Relaxed structures: Fm-3m LaS(100) on Fm-3m ThP(100)

1 cell of LaS(100) on 1 of ThP(100), with [01-1] along [011]; the film is strained by −0.2% and −0.2% in the plane and +0.2% along its normal. The learned potential PET-MAD placed the film on the substrate, for up to three pairs of terminations. DFT then relaxed up to 6 Å on each side of the interface, with the rest of the substrate held and the rest of the film rigid, and the same atoms of each slab alone.

The interface (4 La, 4 P, 4 S and 4 Th atoms), relaxed in r2SCAN+rVV10:
16
Lattice="4.1397 0 0 0 4.1397 0 0 0 34.56" pbc="T T F"
P 0.01 4.136 6.944
Th 2.078 2.066 7.149
Th 0.003 0.001 9.937
P 2.072 2.07 9.926
Th 2.072 2.071 12.826
P 0.003 0.001 12.852
Th 0.003 0.001 15.744
P 2.074 2.071 15.736
S 0.005 0.001 18.693
La 2.075 2.071 18.656
La 0.007 0.001 21.643
S 2.077 2.071 21.613
S 0.007 0.002 24.536
La 2.078 2.071 24.545
La 0.006 0.003 27.345
S 2.077 2.073 27.593

The strained slab of Fm-3m LaS(100) alone (4 La and 4 S atoms), relaxed in r2SCAN+rVV10:
8
Lattice="4.1397 0 0 0 4.1397 0 0 0 22.4" pbc="T T F"
S 0.009 0.005 6.7
La 2.079 2.075 6.965
La 0.01 0.003 9.749
S 2.08 2.072 9.758
S 0.01 0.001 12.653
La 2.081 2.07 12.662
La 0.009 0.002 15.462
S 2.08 2.072 15.71
